Relaxed structures: amorphous Ti87Si13 oxide

A learned potential made each cell by melting and quenching, and DFT then relaxed it at 0 K.

A cell of the glass, with its volume free (O68Si5Ti29), relaxed in r2SCAN+rVV10:
102
Lattice="10.6658 0 0 0 10.6658 0 0 0 10.6658" pbc="T T T"
O 3.528 2.648 0.126
O 1.447 4.417 0.076
O 8.551 8.797 0.335
O 9.248 5.185 0.472
Ti 10.374 3.8 0.665
Si 2.254 5.695 0.703
O 6.776 6.163 0.727
O 0.924 1.967 0.783
Ti 1.501 8.517 0.825
Ti 9.948 0.823 1.008
O 6.144 9.138 0.976
O 9.077 2.567 1.116
O 4.338 0.166 1.294
Ti 4.771 1.903 1.32
O 0.378 10.028 1.426
O 3.503 5.116 1.543
O 1.448 6.725 1.719
O 8.246 0.446 1.77
Ti 7.936 9.307 2.136
O 0.448 3.874 2.376
O 7.415 4.079 2.383
O 6.101 1.878 2.7
Ti 1.379 2.125 2.727
Ti 7.868 2.266 2.707
O 7.733 7.433 2.678
O 4.377 8.004 2.668
O 1.892 8.825 2.748
Ti 4.98 9.543 2.697
O 3.408 2.625 2.823
Ti 6.857 5.698 2.796
O 10.377 1.215 2.971
O 9.466 9.054 3.183
Ti 3.686 4.509 3.326
O 6.717 9.737 3.495
Ti 0.575 10.054 3.463
O 2.036 0.595 3.578
O 5.261 5.337 3.553
Ti 1.738 7.285 3.784
O 2.118 5.295 3.878
O 10.558 6.387 3.865
Ti 9.015 7.39 4.092
O 4.537 0.067 4.163
O 9.289 3.547 4.23
Ti 0.375 4.556 4.241
O 8.014 1.427 4.42
O 7.963 5.792 4.4
O 1.018 2.704 4.535
Ti 3.65 1.623 4.803
Ti 6.346 0.501 4.888
O 0.721 8.573 4.859
O 3.086 7.331 4.967
O 3.684 3.583 5.127
O 10.328 0.089 5.151
Ti 9.968 1.932 5.164
O 5.328 1.861 5.592
Ti 8.192 4.343 5.722
O 8.865 8.112 5.763
O 6.445 4.178 5.912
O 0.274 4.631 6.043
O 2.839 1.122 6.319
O 6.485 10.16 6.344
Ti 10.442 9.291 6.359
Si 3.432 7.104 6.54
O 8.937 2.704 6.594
Ti 4.81 3.971 6.599
O 4.212 5.694 6.818
O 0.399 1.796 7.033
O 8.616 5.47 7.023
O 6.524 7.427 6.989
O 4.177 8.466 7.015
O 1.994 7.062 7.306
O 1.256 9.892 7.257
Si 1.691 0.785 7.391
Ti 8.181 7.192 7.42
Ti 5.746 9.08 7.639
O 9.33 10.471 7.58
Ti 0.463 4.001 7.787
O 10.023 8.066 7.907
Ti 9.287 1.56 8.232
O 5.226 3.153 8.23
O 2.127 3.661 8.251
O 7.551 1.762 8.616
O 0.13 5.574 8.702
O 7.596 8.893 8.732
Ti 0.977 7.102 8.772
O 2.081 1.056 8.935
O 5.054 10.451 8.881
O 10.314 2.976 9.242
Si 6.415 2.743 9.25
O 7.979 6.565 9.319
Ti 9.367 9.321 9.29
O 5.308 8.042 9.529
O 7.231 4.083 9.678
O 9.701 0.425 9.88
Ti 2.059 2.623 9.879
O 2.313 6.752 10.117
O 0.269 8.421 10.076
Ti 4.608 9.618 10.347
Si 7.82 5.358 10.398
Ti 6.932 7.905 10.365
O 2.837 9.264 10.608
O 5.987 2.058 10.66

A cell of the glass, with its volume free (O68Si5Ti29), relaxed in r2SCAN+rVV10:
102
Lattice="10.4457 0 0 0 10.4457 0 0 0 10.4457" pbc="T T T"
Ti 7.921 8.732 0.025
O 8.937 10.382 0.161
O 3.191 4.789 0.41
O 4.896 1.805 0.72
Ti 2.647 8.68 0.827
O 8.448 2.343 1.037
O 4.351 8.066 1.019
O 3.12 0.103 1.062
Ti 10.276 2.958 1.133
Ti 0.077 6.141 1.142
O 0.837 4.446 1.155
O 8.682 5.216 1.32
O 9.462 8.116 1.284
O 1.555 7.213 1.446
O 0.576 1.376 1.592
Ti 10.142 9.762 1.563
O 6.989 8.837 1.725
Si 3.298 4.32 1.964
O 4.916 3.952 2.14
O 2.87 2.721 2.379
Ti 4.819 2.193 2.48
O 1.403 9.622 2.476
O 8.803 0.154 2.786
Ti 1.954 0.92 2.779
O 6.417 1.088 2.922
Ti 8.149 1.909 2.95
O 9.705 3.162 3.038
O 2.855 5.389 3.086
O 10.39 5.965 3.065
Ti 7.023 9.69 3.189
Ti 8.693 5.101 3.3
O 7.235 3.738 3.478
Ti 1.281 7.155 3.64
O 3.059 7.96 3.551
O 3.687 0.625 3.823
O 5.412 5.579 4.127
O 0.009 8.383 4.143
O 7.881 6.342 4.184
O 5.547 9.003 4.172
O 1.003 1.21 4.327
O 5.054 2.865 4.482
Si 6.052 4.157 4.545
Ti 3.786 6.152 4.646
Ti 3.656 9.244 4.666
O 7.911 9.024 4.792
O 8.421 1.729 4.852
Ti 10.182 3.013 4.933
O 1.31 3.826 5.099
O 9.156 4.525 5.22
O 1.758 6.463 5.215
Si 9.423 8.706 5.323
Ti 4.379 1.541 5.657
O 4.108 7.722 5.843
O 3.667 4.884 5.908
Ti 6.13 8.715 6.014
O 2.273 9.483 6.009
O 6.602 4.333 6.111
Ti 8.013 5.902 6.13
O 4.74 10.257 6.123
Ti 1.281 0.668 6.166
O 9.947 9.991 6.192
O 2.758 1.778 6.259
O 9.294 7.404 6.291
O 6.632 7.076 6.38
O 10.337 2.019 6.482
Ti 1.883 4.817 6.482
Ti 8.561 1.038 6.611
O 7.138 10.115 6.935
O 5.627 1.891 7
O 0.354 5.504 7.255
O 8.12 2.564 7.57
Ti 2.944 8.045 7.556
Ti 6.41 3.365 7.83
O 2.776 6.282 7.849
O 4.958 8.659 7.904
O 8.285 5.765 7.969
Ti 10.073 6.879 8.037
O 0.96 8.283 7.976
O 1.979 3.648 8.08
Ti 5.651 0.098 8.193
O 1.262 0.831 8.183
O 9.161 0.608 8.379
O 4.784 3.689 8.605
Si 1.354 2.355 8.877
O 9.069 8.42 8.93
Ti 10.417 9.731 8.896
O 4.063 0.518 8.971
Ti 3.636 4.947 9.108
O 6.657 1.359 9.245
O 4.916 6.187 9.267
O 3.124 8.374 9.444
O 7.384 3.851 9.524
Ti 8.317 1.859 9.552
O 10.341 2.667 9.626
O 6.376 9.404 9.681
O 9.961 6.08 9.795
Ti 5.107 7.895 9.792
Ti 8.073 5.494 9.916
O 2.424 2.19 10.094
O 7.087 6.992 10.223
Si 3.64 1.165 10.377
O 0.895 9.527 10.432
